Relaxed structures from a DFT study of these cases:
- rutile TiO2 with 1 Gd for Ti and 1 interstitial H in 8 formula units; lowest arrangement found, stress-free
- anatase TiO2 with 1 Gd for Ti and 1 interstitial H in 8 formula units; lowest arrangement found, stress-free

They can include metastable forms, forms that only their symmetry keeps from distorting, and reference structures, such as a clean host or a free molecule. Many lattices were held, and may come from another functional. Learned potentials proposed many of the starting structures, and made any amorphous part.

A crystal, started in the rutile structure (1 Gd, 1 H, 16 O and 7 Ti atoms), loosely relaxed in PBEsol with the lattice free:
25
Lattice="4.8877 4.744 0.0244 4.6461 -4.5026 -0.0152 -4.7728 -0.1463 -6.0633" pbc="T T T"
H 2.158 0.414 -5.963
Ti 0.011 4.423 -5.997
O 0.905 -1.019 -4.928
O -0.89 0.94 -4.752
Ti 2.208 -2.419 -4.704
O 3.9 1.032 -4.532
Ti 2.527 2.515 -4.471
O 0.978 3.69 -4.479
O 1.444 -3.096 -3.093
Gd 0.229 -0.116 -3.056
O 3.159 -1.242 -3.029
Ti 4.544 0.03 -3.047
O 1.664 1.528 -3.046
O 3.3 3.322 -3.046
Ti 2.361 -2.347 -1.615
O 5.606 -0.786 -1.618
O 3.909 1.064 -1.596
Ti 2.342 2.413 -1.564
O 3.766 -3.563 -1.36
O 0.939 -1.086 -1.19
Ti 4.54 0.037 -0.082
O 1.597 1.406 -0.101
O 3.227 -1.286 -0.013
O 7.978 -1.11 -0.033
O 6.392 1.388 0.006

A crystal, started in the rutile structure (1 Gd, 1 H, 16 O and 7 Ti atoms), relaxed in PBEsol with the lattice free:
25
Lattice="4.9567 4.8339 0.0249 4.6179 -4.4958 -0.0073 -4.7988 -0.1899 -6.0517" pbc="T T T"
Ti 0.025 -4.486 -5.99
H 2.182 0.454 -5.979
O 1.622 1.274 -5.989
O 0.818 -1.067 -4.885
O -0.963 0.903 -4.74
Ti 2.401 -2.167 -4.623
O 3.932 1.101 -4.485
Ti 2.427 2.441 -4.389
O 1.039 3.78 -4.446
O 2.995 -1.319 -3.051
O 1.329 -3.171 -3.005
Gd 0.148 -0.118 -3.028
Ti 4.956 0.418 -2.994
O 1.619 1.54 -3.02
O 3.312 3.329 -3.001
O 5.595 -0.739 -1.584
O 3.886 1.089 -1.565
Ti 2.352 -2.239 -1.528
Ti 2.466 2.502 -1.508
O 3.717 -3.544 -1.313
O 0.882 -1.063 -1.158
Ti 4.495 -0.013 -0.07
O 1.563 1.418 -0.072
O 3.179 -1.289 -0.016
O 7.908 -1.093 -0.04

A crystal, started in the rutile structure (1 Gd, 1 H, 16 O and 7 Ti atoms), relaxed in r2SCAN+rVV10 with the lattice free:
25
Lattice="4.9078 4.7925 0.0204 4.6176 -4.5038 -0.0077 -4.7709 -0.1625 -6.0739" pbc="T T T"
Ti 0.027 -4.506 -6.016
H 2.156 0.462 -6.001
O 1.589 1.257 -6.022
O 0.832 -1.065 -4.902
O -0.954 0.912 -4.755
Ti 2.411 -2.167 -4.646
O 3.9 1.079 -4.509
O 1.004 3.754 -4.471
Ti 2.423 2.44 -4.411
O 3.015 -1.313 -3.062
O 1.336 -3.169 -3.022
Gd 0.159 -0.123 -3.04
Ti 4.905 0.374 -3.012
O 1.61 1.533 -3.032
O 3.273 3.315 -3.014
O 5.57 -0.767 -1.59
O 3.863 1.07 -1.571
Ti 2.361 -2.247 -1.541
Ti 2.423 2.471 -1.512
O 3.712 -3.551 -1.323
O 0.885 -1.071 -1.169
Ti 4.495 -0.012 -0.067
O 1.544 1.399 -0.074
O 3.174 -1.298 -0.011
O 7.901 -1.121 -0.037

A crystal, started in the rutile structure (1 Gd, 1 H, 16 O and 7 Ti atoms), relaxed in LDA with the lattice free:
25
Lattice="4.8338 4.6878 0.0174 4.5944 -4.4532 -0.0092 -4.7194 -0.1344 -6.0101" pbc="T T T"
Ti 0.02 -4.461 -5.952
H 2.171 0.364 -5.954
O 1.589 1.181 -5.982
O 0.826 -1.074 -4.88
O -0.907 0.93 -4.675
Ti 2.409 -2.144 -4.59
O 3.848 1.059 -4.47
Ti 2.396 2.412 -4.382
O 0.945 3.671 -4.416
O 1.333 -3.103 -3.007
O 2.965 -1.241 -3.026
Gd 0.217 -0.187 -3.004
Ti 4.818 0.336 -2.988
O 1.587 1.496 -2.993
O 3.207 3.281 -2.992
O 5.496 -0.788 -1.583
O 3.827 1.07 -1.552
Ti 2.362 -2.241 -1.523
Ti 2.351 2.411 -1.498
O 3.722 -3.504 -1.341
O 0.871 -1.099 -1.122
Ti 4.468 0.007 -0.064
O 1.542 1.355 -0.065
O 3.134 -1.279 -0.006
O 7.822 -1.078 -0.033
